Relaxed point defects in Ga8SbAs7 (R3m)

Each is one defect in a periodic cell, named by the atoms that it adds and removes. Nearby atoms may have rearranged, and its site needn't be the most stable one. Unless it was free, the lattice is the bulk crystal's, which may come from another functional.

One As vacancy (As48Ga56Sb7, charge -3), relaxed in r2SCAN:
111
Lattice="-2.0245 -10.5195 0 8.0979 -7.013 0 2.0245 1.1688 26.4728" pbc="T T T"
Ga 4.066 -7.668 0.064
Sb 6.032 -10.459 2.42
Sb 2.039 -10.457 2.459
Sb 4.036 -13.979 2.642
Sb 0.005 -6.99 2.631
Sb 8.073 -7.004 2.643
Sb 4.059 -6.995 2.692
Sb 2.03 -3.477 2.651
Ga 6.058 -15.178 3.631
Ga 0.043 -11.617 3.598
Ga 4.04 -11.593 3.583
Ga -0.074 -4.622 3.572
Ga 2.029 -8.202 3.66
Ga 6.055 -8.234 3.679
Ga 4.049 -4.654 3.676
As 6.073 -15.179 6.104
As 4.049 -11.657 6.07
As 2.016 -8.174 6.122
As 6.085 -8.181 6.137
As 4.05 -4.659 6.132
As -0.015 -4.646 6.064
As 2.036 -1.145 6.088
Ga 2.025 -12.838 6.898
Ga 6.06 -12.84 6.883
Ga 8.107 -9.35 6.908
Ga -0.012 -9.349 6.915
Ga 4.04 -9.349 6.916
Ga 1.998 -5.837 6.882
Ga 6.071 -5.846 6.907
As 2.028 -12.843 9.382
As 6.072 -12.846 9.369
As 0 -9.344 9.391
As 4.05 -9.344 9.392
As 8.108 -9.346 9.386
As 2.019 -5.835 9.37
As 6.078 -5.84 9.386
Ga 4.042 -14.027 10.188
Ga 2.017 -10.52 10.203
Ga 6.071 -10.523 10.193
Ga -0.012 -7.011 10.19
Ga 4.037 -7.013 10.188
Ga 8.093 -7.021 10.196
Ga 2.024 -3.511 10.195
As 4.051 -14.027 12.657
As 2.028 -10.516 12.667
As 6.078 -10.52 12.661
As 0 -7.008 12.658
As 4.051 -7.012 12.658
As 8.102 -7.016 12.66
As 2.033 -3.508 12.663
Ga 6.067 -15.208 13.479
Ga 4.045 -11.699 13.482
Ga 8.097 -11.696 13.488
Ga 2.016 -8.186 13.483
Ga 6.069 -8.192 13.482
Ga 4.046 -4.688 13.488
Ga 2.021 -1.179 13.483
As 6.078 -15.207 15.934
As 4.051 -11.696 15.938
As 8.107 -11.7 15.947
As 2.03 -8.187 15.94
As 6.083 -8.191 15.939
As 4.055 -4.687 15.947
As 2.032 -1.177 15.94
Ga 6.068 -12.882 16.763
Ga -0.004 -9.369 16.777
Ga 4.048 -9.364 16.768
Ga 8.101 -9.369 16.778
Ga 2.026 -5.866 16.792
Ga 6.073 -5.865 16.782
Ga 4.045 -2.359 16.777
As 6.078 -12.885 19.199
As -0.003 -9.375 19.224
As 4.065 -9.364 19.208
As 8.111 -9.374 19.223
As 2.051 -5.874 19.246
As 6.084 -5.87 19.229
As 4.055 -2.356 19.222
Ga 8.093 -14.055 20.035
Ga 6.072 -10.558 20.021
Ga 2.032 -10.537 20.031
Ga 6.074 -3.538 20.045
Ga 4.075 -7.059 20.117
Ga 8.089 -7.054 20.098
Ga 2.028 -3.544 20.069
As 6.077 -10.581 22.434
As 8.083 -14.073 22.47
As 2.055 -10.53 22.46
As 8.028 -7.108 22.54
As 6.079 -3.558 22.481
As 2.048 -3.547 22.508
As 4.162 -7.117 22.566
Ga 4.067 -11.745 23.278
Ga 8.068 -11.741 23.271
Ga 2.031 -8.18 23.265
Ga 4.064 -4.769 23.313
Ga 8.09 -4.767 23.312
Ga 2.041 -1.166 23.26
Ga 6.097 -8.46 23.788
As 4.088 -11.504 25.714
As 8.001 -11.48 25.702
As 2.007 -8.09 25.702
As 2.066 -1.167 25.699
As 4.193 -4.781 25.764
As 7.995 -4.761 25.76
Ga 7.688 -8.791 26.039
Ga 4.432 -8.82 26.113
Ga 6.046 -12.846 26.429
Ga 0.009 -9.326 26.43
Ga 1.971 -5.714 26.413
Ga 4.145 -2.335 26.454

One As vacancy (As48Ga56Sb7, charge +1), relaxed in r2SCAN:
111
Lattice="-2.0245 -10.5195 0 8.0979 -7.013 0 2.0245 1.1688 26.4728" pbc="T T T"
Ga 4.054 -14.045 0.017
Ga -2.017 -10.52 0.042
Ga 6.072 -10.53 0.035
Ga 0.004 -7.021 0.036
Ga 4.044 -7.009 0.039
Ga 2.02 -3.503 0
Sb 2.042 -10.509 2.638
Sb 2.02 -3.493 2.643
Sb 4.05 -14.035 2.657
Sb 6.076 -10.511 2.666
Sb 0.005 -7.009 2.67
Sb 4.048 -7.011 2.671
Sb 8.106 -7.009 2.672
Ga 6.072 -15.198 3.698
Ga 0.011 -11.688 3.68
Ga 4.047 -11.696 3.682
Ga 2.019 -8.191 3.699
Ga 6.07 -8.182 3.7
Ga 0 -4.674 3.69
Ga 4.038 -4.675 3.684
As 6.075 -15.188 6.137
As 4.054 -11.685 6.126
As 2.03 -8.178 6.138
As 6.08 -8.175 6.139
As 0.007 -4.669 6.131
As 4.049 -4.666 6.127
As 2.036 -1.159 6.125
Ga 2.022 -12.859 6.937
Ga 6.07 -12.859 6.938
Ga -0.005 -9.354 6.939
Ga 4.047 -9.357 6.938
Ga 8.101 -9.355 6.935
Ga 2.022 -5.849 6.939
Ga 6.065 -5.846 6.938
As 6.077 -12.852 9.399
As 2.029 -12.85 9.398
As 0.004 -9.343 9.4
As 4.054 -9.346 9.399
As 8.107 -9.344 9.398
As 2.027 -5.839 9.401
As 6.072 -5.839 9.401
Ga 4.043 -14.03 10.206
Ga 2.021 -10.522 10.205
Ga 6.073 -10.523 10.201
Ga -0.007 -7.015 10.211
Ga 4.04 -7.018 10.21
Ga 8.094 -7.016 10.2
Ga 2.024 -3.511 10.209
As 4.054 -14.022 12.667
As 2.028 -10.515 12.666
As 6.078 -10.512 12.663
As 0.001 -7.003 12.675
As 4.048 -7.014 12.674
As 8.101 -7.009 12.663
As 2.033 -3.502 12.673
Ga 6.068 -15.203 13.466
Ga 4.046 -11.692 13.464
Ga 8.095 -11.682 13.473
Ga 2.01 -8.192 13.474
Ga 6.071 -8.186 13.466
Ga 4.051 -4.686 13.473
Ga 2.02 -1.172 13.465
As 6.08 -15.19 15.932
As 4.051 -11.685 15.924
As 8.102 -11.672 15.94
As 2.01 -8.187 15.945
As 6.069 -8.18 15.931
As 4.062 -4.683 15.941
As 2.032 -1.168 15.931
Ga 6.07 -12.859 16.718
Ga 4.035 -9.359 16.725
Ga 8.092 -9.331 16.729
Ga 2.017 -5.854 16.717
Ga 6.091 -5.863 16.735
Ga 4.049 -2.352 16.723
Ga -0.029 -9.375 16.751
As 6.077 -12.859 19.172
As -0.007 -9.36 19.242
As 4.049 -9.344 19.184
As 8.096 -9.333 19.217
As 2.016 -5.842 19.172
As 6.082 -5.847 19.219
As 4.046 -2.337 19.181
Ga 8.09 -14.033 19.973
Ga 2.031 -10.533 19.984
Ga 6.066 -10.535 19.953
Ga 4.028 -7.011 19.963
Ga 2.011 -3.523 19.958
Ga 6.066 -3.508 19.953
Ga 8.08 -7.024 20.097
As 8.096 -14.065 22.424
As 2.03 -10.545 22.434
As 6.111 -10.513 22.404
As 4.042 -6.945 22.409
As 1.973 -3.514 22.411
As 6.099 -3.527 22.406
Ga 2.046 -8.198 23.242
Ga 6.088 -8.138 23.199
Ga 8.095 -4.695 23.224
Ga 4.038 -4.623 23.247
Ga 2.004 -1.174 23.222
Ga 4.098 -11.694 23.258
Ga 8.073 -11.707 23.265
As 4.068 -11.688 25.692
As 8.105 -11.695 25.702
As 2.041 -8.176 25.691
As 6.12 -8.15 25.661
As 4.051 -4.663 25.692
As 8.107 -4.705 25.681
As 1.999 -1.144 25.677
Ga 4.063 -9.35 26.464

One As vacancy (As48Ga56Sb7, charge -1), loosely relaxed in r2SCAN:
111
Lattice="-2.0245 -10.5195 0 8.0979 -7.013 0 2.0245 1.1688 26.4728" pbc="T T T"
Ga 4.091 -13.962 0.007
Ga 2.141 -3.619 0.028
Sb 2.129 -10.433 2.33
Sb 6.108 -10.477 2.623
Sb 0.04 -6.986 2.642
Sb 4.124 -7.01 2.628
Sb 8.116 -6.991 2.65
Sb 4.079 -13.972 2.658
Sb 2.074 -3.497 2.66
Ga 0.112 -11.607 3.528
Ga 4.033 -11.6 3.616
Ga 2.082 -8.201 3.608
Ga 6.098 -15.169 3.665
Ga 6.099 -8.189 3.737
Ga 0.025 -4.657 3.672
Ga 4.101 -4.665 3.671
As 0.058 -11.651 6.028
As 6.095 -15.173 6.119
As 4.054 -11.653 6.081
As 2.047 -8.174 6.078
As 4.072 -4.667 6.122
As 0.017 -4.647 6.119
As 6.102 -8.16 6.165
Ga 2.034 -12.841 6.901
Ga 6.071 -12.838 6.901
Ga 0.018 -9.348 6.9
Ga 4.052 -9.343 6.924
Ga 2.033 -5.849 6.9
Ga 6.087 -5.83 6.933
Ga 0.047 -2.313 6.892
As 2.031 -12.844 9.376
As 6.075 -12.847 9.374
As 0.011 -9.345 9.374
As 4.054 -9.34 9.389
As 8.124 -9.334 9.369
As 2.033 -5.841 9.376
As 6.082 -5.834 9.398
Ga 4.045 -14.024 10.197
Ga 2.021 -10.52 10.199
Ga 6.081 -10.518 10.175
Ga -0.004 -7.015 10.181
Ga 4.044 -7.016 10.205
Ga 8.101 -7.014 10.196
Ga 2.028 -3.51 10.19
As 6.078 -10.518 12.645
As 4.048 -14.023 12.661
As 2.021 -10.52 12.663
As -0.003 -7.009 12.653
As 4.044 -7.018 12.672
As 8.098 -7.012 12.662
As 2.03 -3.508 12.659
Ga 6.065 -15.203 13.475
Ga 4.042 -11.695 13.471
Ga 8.091 -11.694 13.475
Ga 2.002 -8.195 13.485
Ga 6.067 -8.196 13.476
Ga 4.042 -4.689 13.481
Ga 2.013 -1.18 13.479
As 6.062 -15.202 15.941
As 4.033 -11.698 15.931
As 8.09 -11.698 15.941
As 6.065 -8.195 15.939
As 4.046 -4.69 15.944
As 2.012 -1.182 15.944
As 1.995 -8.196 15.954
Ga 4.023 -9.372 16.746
Ga 6.049 -12.869 16.756
Ga -0.044 -9.383 16.793
Ga 8.079 -9.37 16.771
Ga 2.009 -5.865 16.765
Ga 6.064 -5.871 16.766
Ga 4.028 -2.362 16.763
As 6.04 -12.865 19.208
As 4.013 -9.375 19.197
As 8.077 -9.374 19.235
As 2 -5.87 19.22
As 6.053 -5.875 19.223
As 4.025 -2.355 19.216
As -0.071 -9.387 19.269
Ga 8.049 -14.048 20.018
Ga 1.978 -10.543 20.03
Ga 6.031 -10.531 20.024
Ga 4.023 -7.057 20.015
Ga 2 -3.545 20.042
Ga 6.04 -3.542 20.014
Ga 8.007 -7.082 20.153
As 8.015 -14.024 22.457
As 1.976 -10.538 22.473
As 6.002 -10.545 22.478
As 3.99 -7.049 22.463
As 6.038 -3.577 22.45
As 2.001 -3.538 22.492
As 7.917 -7.143 22.659
Ga 4 -11.783 23.235
Ga 1.929 -8.173 23.225
Ga 8.029 -11.689 23.292
Ga 8.057 -4.755 23.277
Ga 4.016 -4.739 23.29
Ga 1.973 -1.198 23.299
Ga 5.726 -8.373 23.682
As 4.077 -11.66 25.67
As 8.045 -11.411 25.732
As 2.047 -8.056 25.658
As 4.279 -4.857 25.73
As 8.194 -4.666 25.714
As 2.126 -1.202 25.738
Ga 4.334 -9.123 25.932
Ga 0.122 -9.347 26.464
Ga 7.888 -8.819 26.455
Ga 6.438 -6.308 26.464
Ga 2.034 -5.693 26.452

One As vacancy (As48Ga56Sb7, charge -2, atomic moments summing to 0.6 μB), loosely relaxed in r2SCAN:
111
Lattice="-2.0245 -10.5195 0 8.0979 -7.013 0 2.0245 1.1688 26.4728" pbc="T T T"
Ga 4.198 -7.609 0.006
Ga 2.135 -3.55 -0.001
Sb 2.089 -10.447 2.409
Sb 6.078 -10.466 2.5
Sb 4.067 -13.967 2.646
Sb 0.032 -6.985 2.636
Sb 4.097 -6.997 2.644
Sb 8.101 -6.996 2.648
Sb 2.057 -3.481 2.651
Ga 6.088 -15.169 3.645
Ga 0.082 -11.611 3.571
Ga 4.053 -11.587 3.607
Ga 2.07 -8.195 3.635
Ga -0.019 -4.633 3.616
Ga 6.08 -8.207 3.696
Ga 4.085 -4.646 3.668
As 6.095 -15.173 6.108
As 4.063 -11.653 6.081
As 2.041 -8.171 6.099
As 6.1 -8.167 6.141
As 4.072 -4.66 6.123
As 0.009 -4.644 6.086
As 2.063 -1.137 6.063
Ga 2.036 -12.837 6.901
Ga 6.077 -12.837 6.895
Ga 0.011 -9.346 6.91
Ga 4.056 -9.342 6.92
Ga 2.026 -5.839 6.888
Ga 6.09 -5.834 6.918
Ga 0.031 -2.324 6.901
As 2.035 -12.842 9.38
As 6.08 -12.843 9.374
As 0.01 -9.341 9.384
As 4.057 -9.34 9.391
As 8.119 -9.337 9.378
As 2.031 -5.833 9.371
As 6.084 -5.834 9.391
Ga 4.049 -14.023 10.194
Ga 2.023 -10.519 10.203
Ga 6.08 -10.517 10.189
Ga -0.002 -7.01 10.187
Ga 4.045 -7.012 10.197
Ga 8.1 -7.014 10.199
Ga 2.029 -3.508 10.195
As 4.047 -14.026 12.66
As 2.021 -10.518 12.667
As 6.075 -10.52 12.658
As -0.004 -7.01 12.657
As 4.046 -7.015 12.665
As 8.097 -7.013 12.664
As 2.029 -3.509 12.663
Ga 6.062 -15.205 13.48
Ga 4.039 -11.699 13.477
Ga 8.091 -11.697 13.483
Ga 2.007 -8.19 13.485
Ga 6.065 -8.194 13.482
Ga 4.041 -4.69 13.487
Ga 2.013 -1.181 13.482
As 6.059 -15.205 15.94
As 4.034 -11.7 15.935
As 8.092 -11.704 15.946
As 2.003 -8.195 15.948
As 6.064 -8.197 15.942
As 4.043 -4.691 15.947
As 2.013 -1.184 15.943
Ga 6.05 -12.876 16.762
Ga -0.035 -9.38 16.782
Ga 4.025 -9.372 16.761
Ga 8.08 -9.375 16.774
Ga 2.011 -5.87 16.782
Ga 6.058 -5.872 16.777
Ga 4.028 -2.362 16.771
As 6.05 -12.876 19.206
As -0.044 -9.385 19.242
As 4.031 -9.371 19.205
As 8.086 -9.376 19.228
As 2.015 -5.877 19.236
As 6.06 -5.878 19.229
As 4.03 -2.36 19.22
Ga 8.06 -14.057 20.027
Ga 1.997 -10.544 20.028
Ga 6.045 -10.545 20.025
Ga 6.047 -3.543 20.029
Ga 4.039 -7.061 20.073
Ga 8.044 -7.071 20.124
Ga 2.004 -3.549 20.056
As 8.051 -14.058 22.465
As 6.043 -10.568 22.461
As 2.017 -10.536 22.462
As 4.086 -7.088 22.52
As 6.056 -3.566 22.467
As 2.02 -3.546 22.499
As 7.985 -7.12 22.595
Ga 1.988 -8.181 23.247
Ga 4.032 -11.761 23.263
Ga 8.049 -11.726 23.279
Ga 4.036 -4.756 23.299
Ga 8.071 -4.758 23.304
Ga 2.013 -1.186 23.276
Ga 5.948 -8.405 23.731
As 4.08 -11.559 25.699
As 8.021 -11.466 25.713
As 2.022 -8.077 25.681
As 4.226 -4.816 25.746
As 8.068 -4.732 25.748
As 2.099 -1.184 25.715
Ga 4.417 -8.919 26.036
Ga 7.785 -8.826 26.223
Ga 6.067 -12.827 26.448
Ga 0.058 -9.338 26.445
Ga 2 -5.711 26.429

One Sb vacancy (As49Ga56Sb6, charge -3), loosely relaxed in r2SCAN:
111
Lattice="-2.0245 -10.5195 0 8.0979 -7.013 0 2.0245 1.1688 26.4728" pbc="T T T"
Ga 4.05 -6.966 0.043
Ga 4.04 -14.087 0.084
Ga 2.033 -10.502 0.058
Ga 6.105 -10.524 0.064
Ga 0.005 -7.076 0.086
Ga 1.964 -3.485 0.053
Ga 8.07 -7.078 0.72
Sb 4.323 -14.236 2.727
Sb 2.055 -10.64 2.691
Sb 6.117 -10.259 2.703
Sb -0.15 -7.195 2.723
Sb 4.046 -6.906 2.674
Sb 1.881 -3.242 2.697
Ga 6.494 -7.645 3.407
Ga -0.424 -11.172 3.467
Ga 6.125 -16.182 3.55
Ga 4.202 -11.743 3.646
Ga 2.059 -8.214 3.606
Ga -0.046 -4.721 3.61
Ga 4.009 -4.464 3.581
As 6.088 -15.261 6.027
As 6.072 -8.144 5.981
As 2.007 -1.137 6.013
As 4.071 -11.697 6.109
As 2.023 -8.193 6.093
As -0.014 -4.659 6.088
As 4.049 -4.647 6.07
Ga 6.082 -12.927 6.848
Ga 8.071 -9.3 6.845
Ga 2.016 -5.846 6.843
Ga 1.982 -12.84 6.852
Ga -0.023 -9.38 6.913
Ga 4.085 -9.33 6.851
Ga 6.08 -5.862 6.874
As 6.078 -12.869 9.347
As 2.022 -12.848 9.35
As 8.094 -9.342 9.344
As 2.028 -5.84 9.343
As 0.008 -9.348 9.388
As 4.054 -9.348 9.351
As 6.066 -5.838 9.362
Ga 6.069 -10.531 10.146
Ga 2.014 -3.509 10.148
Ga 4.037 -14.031 10.155
Ga 2.026 -10.528 10.164
Ga -0.002 -7.017 10.161
Ga 4.039 -7.022 10.157
Ga 8.085 -7.018 10.161
As 4.049 -14.021 12.636
As 2.03 -10.517 12.642
As 6.076 -10.521 12.632
As 0.004 -7.009 12.639
As 4.049 -7.01 12.636
As 8.097 -7.01 12.639
As 2.025 -3.502 12.632
Ga 6.066 -8.191 13.45
Ga 6.065 -15.2 13.454
Ga 4.045 -11.695 13.458
Ga 8.093 -11.695 13.454
Ga 2.019 -8.188 13.457
Ga 4.04 -4.681 13.451
Ga 2.019 -1.174 13.453
As 6.075 -15.191 15.921
As 4.053 -11.688 15.925
As 8.098 -11.686 15.922
As 2.029 -8.179 15.923
As 6.073 -8.179 15.917
As 4.047 -4.67 15.918
As 2.025 -1.164 15.921
Ga -0.005 -9.354 16.748
Ga 4.045 -9.359 16.748
Ga 8.09 -9.356 16.742
Ga 2.017 -5.851 16.748
Ga 6.063 -5.849 16.741
Ga 4.04 -2.343 16.748
Ga 6.068 -12.866 16.755
As 6.078 -12.857 19.211
As 0.007 -9.347 19.203
As 4.052 -9.347 19.203
As 8.096 -9.343 19.196
As 2.024 -5.839 19.204
As 6.072 -5.84 19.196
As 4.05 -2.335 19.204
Ga 8.096 -14.035 20.046
Ga 2.023 -10.526 20.037
Ga 6.068 -10.525 20.034
Ga 4.04 -7.017 20.037
Ga 8.091 -7.013 20.023
Ga 2.012 -3.508 20.028
Ga 6.067 -3.515 20.036
As 8.107 -14.031 22.492
As 2.03 -10.521 22.483
As 6.076 -10.515 22.479
As 4.041 -7.01 22.485
As 8.104 -7.006 22.462
As 2.019 -3.495 22.471
As 6.081 -3.514 22.482
Ga 4.046 -11.707 23.31
Ga 8.095 -11.696 23.311
Ga 6.072 -8.174 23.298
Ga 4.031 -4.673 23.299
Ga 8.102 -4.692 23.343
Ga 2.014 -1.165 23.322
Ga 2.019 -8.203 23.365
As 6.094 -8.159 25.734
As 4.023 -4.659 25.739
As 4.058 -11.694 25.753
As 8.101 -11.7 25.751
As 1.967 -8.246 25.804
As 8.176 -4.724 25.779
As 2.015 -1.089 25.753

One Sb vacancy (As49Ga56Sb6, charge +1), loosely relaxed in r2SCAN:
111
Lattice="-2.0245 -10.5195 0 8.0979 -7.013 0 2.0245 1.1688 26.4728" pbc="T T T"
Ga 4.054 -14.018 0.063
Ga 2.006 -10.568 0.08
Ga 6.03 -10.519 0.079
Ga -0.031 -7.018 0.084
Ga 4.03 -7.044 0.077
Ga 2.028 -3.531 0.064
Sb 4.174 -14.064 2.704
Sb 1.793 -10.639 2.714
Sb 6.102 -10.295 2.719
Sb -0.06 -7.241 2.72
Sb 4.263 -6.946 2.711
Sb 1.865 -3.51 2.701
Ga 5.996 -15.7 3.701
Ga 4.048 -11.611 3.726
Ga 2.18 -8.221 3.686
Ga 6.751 -7.752 3.663
Ga -0.15 -4.805 3.73
Ga 4.026 -4.53 3.712
Ga 1.49 -1.065 3.712
As 6.083 -15.228 6.137
As 2.048 -8.176 6.131
As 6.151 -8.118 6.084
As 4.065 -4.655 6.148
As 1.984 -1.149 6.138
As 4.068 -11.67 6.151
As 0.002 -4.669 6.159
Ga 6.085 -12.874 6.93
Ga 2.018 -12.846 6.922
Ga 4.086 -9.319 6.898
Ga 2.033 -5.846 6.935
Ga 0.002 -9.356 6.966
Ga 8.084 -9.337 6.991
Ga 6.087 -5.841 6.995
As 6.08 -12.86 9.388
As 2.022 -12.83 9.38
As 0.018 -9.334 9.409
As 4.086 -9.323 9.365
As 8.105 -9.34 9.427
As 2.037 -5.833 9.392
As 6.078 -5.826 9.432
Ga 4.041 -14.012 10.196
Ga 2.046 -10.504 10.178
Ga 6.074 -10.526 10.192
Ga 0.004 -7.007 10.2
Ga 4.047 -7.012 10.208
Ga 8.102 -7.007 10.213
Ga 2.03 -3.505 10.199
As 2.04 -10.507 12.64
As 6.08 -10.515 12.649
As 4.049 -14.011 12.653
As 0.006 -7.003 12.656
As 4.055 -7.007 12.66
As 8.108 -7.002 12.665
As 2.034 -3.498 12.654
Ga 6.066 -15.191 13.457
Ga 4.048 -11.685 13.46
Ga 8.098 -11.688 13.458
Ga 2.021 -8.185 13.458
Ga 6.074 -8.187 13.456
Ga 4.046 -4.678 13.458
Ga 2.031 -1.167 13.453
As 6.074 -15.186 15.918
As 4.052 -11.682 15.919
As 8.103 -11.683 15.918
As 2.029 -8.178 15.919
As 6.079 -8.177 15.917
As 4.052 -4.671 15.917
As 2.032 -1.162 15.916
Ga 6.069 -12.859 16.72
Ga -0.007 -9.354 16.716
Ga 4.047 -9.355 16.719
Ga 8.096 -9.354 16.717
Ga 2.02 -5.85 16.717
Ga 6.067 -5.849 16.717
Ga 4.045 -2.343 16.718
As 6.071 -12.854 19.185
As -0.002 -9.35 19.183
As 8.1 -9.351 19.184
As 4.054 -9.347 19.184
As 2.025 -5.843 19.182
As 6.073 -5.844 19.181
As 4.049 -2.336 19.183
Ga 8.089 -14.033 19.971
Ga 2.02 -10.526 19.97
Ga 6.068 -10.527 19.985
Ga 4.04 -7.019 19.977
Ga 8.087 -7.024 19.977
Ga 2.019 -3.516 19.979
Ga 6.063 -3.517 19.977
As 8.095 -14.015 22.439
As 2.031 -10.524 22.438
As 4.051 -7.011 22.446
As 8.08 -7.025 22.446
As 2.029 -3.518 22.448
As 6.063 -3.51 22.447
As 6.07 -10.526 22.452
Ga 4.042 -11.708 23.25
Ga 2.014 -8.192 23.202
Ga 8.088 -4.686 23.199
Ga 2.015 -1.182 23.198
Ga 8.088 -11.689 23.252
Ga 6.047 -8.205 23.257
Ga 4.04 -4.695 23.267
As 4.046 -11.708 25.714
As 8.101 -11.673 25.72
As 2.059 -8.164 25.691
As 6.045 -8.191 25.726
As 4.041 -4.691 25.739
As 8.054 -4.651 25.689
As 2.017 -1.217 25.69
Ga -0.013 -9.363 26.058

One Sb vacancy (As49Ga56Sb6, charge -1), relaxed in r2SCAN:
111
Lattice="-2.0245 -10.5195 0 8.0979 -7.013 0 2.0245 1.1688 26.4728" pbc="T T T"
Ga 4.009 -14.082 0.046
Ga 1.944 -3.534 0.048
Ga 6.034 -10.567 0.077
Ga 1.95 -10.547 0.079
Ga -0.058 -7.088 0.079
Ga 4.006 -7.021 0.074
Ga 7.907 -7.126 0.199
Ga 7.313 -7.447 2.621
Sb 4.279 -14.011 2.697
Sb 1.875 -10.581 2.732
Sb 6.18 -10.15 2.696
Sb 0.049 -7.146 2.734
Sb 4.459 -6.957 2.692
Sb 1.975 -3.443 2.707
Ga 6.145 -15.622 3.713
Ga 4.142 -11.529 3.696
Ga 2.311 -8.157 3.668
Ga -0.081 -4.686 3.696
Ga 4.135 -4.534 3.679
Ga 1.597 -0.976 3.735
As 6.113 -8.148 5.9
As 4.093 -11.63 6.139
As 2.104 -8.168 6.125
As 4.11 -4.65 6.13
As 0.022 -4.629 6.143
As 6.093 -15.216 6.152
As 2.001 -1.146 6.161
Ga 6.104 -12.856 6.899
Ga 2.045 -12.833 6.89
Ga 0.035 -9.336 6.934
Ga 4.181 -9.267 6.927
Ga 8.007 -9.275 6.941
Ga 6.101 -5.945 6.929
Ga 2.053 -5.825 6.895
As 2.041 -12.827 9.368
As 6.091 -12.842 9.376
As 0.029 -9.328 9.397
As 4.076 -9.328 9.396
As 8.112 -9.335 9.404
As 2.051 -5.822 9.374
As 6.087 -5.82 9.394
Ga 4.054 -14.014 10.179
Ga 2.044 -10.506 10.189
Ga 6.082 -10.512 10.199
Ga 0.014 -6.999 10.184
Ga 4.062 -7.004 10.198
Ga 8.101 -7.003 10.19
Ga 2.035 -3.495 10.181
As 4.05 -14.012 12.652
As 2.032 -10.512 12.659
As 6.078 -10.516 12.665
As 0.004 -7.003 12.654
As 4.05 -7.003 12.662
As 8.104 -7 12.657
As 2.032 -3.498 12.654
Ga 6.062 -15.193 13.464
Ga 4.043 -11.691 13.473
Ga 8.096 -11.692 13.467
Ga 2.016 -8.186 13.466
Ga 6.069 -8.184 13.463
Ga 4.043 -4.676 13.466
Ga 2.019 -1.17 13.463
As 6.056 -15.197 15.93
As 4.034 -11.695 15.934
As 8.086 -11.697 15.93
As 2.009 -8.192 15.928
As 6.06 -8.186 15.926
As 4.035 -4.679 15.928
As 2.007 -1.174 15.925
Ga 6.049 -12.872 16.745
Ga -0.029 -9.368 16.736
Ga 4.027 -9.367 16.736
Ga 8.072 -9.37 16.735
Ga 2.004 -5.866 16.732
Ga 6.045 -5.861 16.74
Ga 4.019 -2.353 16.734
As 6.04 -12.876 19.204
As -0.034 -9.371 19.197
As 4.02 -9.37 19.197
As 8.068 -9.372 19.194
As 1.994 -5.868 19.189
As 6.034 -5.865 19.202
As 4.012 -2.352 19.19
Ga 8.058 -14.057 20.005
Ga 1.985 -10.546 20.006
Ga 6.034 -10.548 20.013
Ga 3.998 -7.048 20.021
Ga 8.05 -7.046 20.007
Ga 1.985 -3.545 19.998
Ga 6.02 -3.534 20.002
As 1.985 -3.545 22.446
As 8.058 -14.055 22.456
As 1.981 -10.549 22.461
As 6.031 -10.549 22.471
As 3.985 -7.057 22.487
As 8.047 -7.045 22.457
As 6.015 -3.534 22.452
Ga 8.039 -4.705 23.237
Ga 1.971 -1.218 23.243
Ga 3.995 -11.732 23.28
Ga 8.053 -11.726 23.27
Ga 1.942 -8.241 23.323
Ga 6.011 -8.221 23.291
Ga 3.992 -4.724 23.281
As 4.005 -11.716 25.739
As 8.062 -11.722 25.727
As 6.025 -8.204 25.746
As 3.989 -4.711 25.742
As 8.04 -4.699 25.664
As 1.964 -1.209 25.671
As 1.896 -8.264 25.796
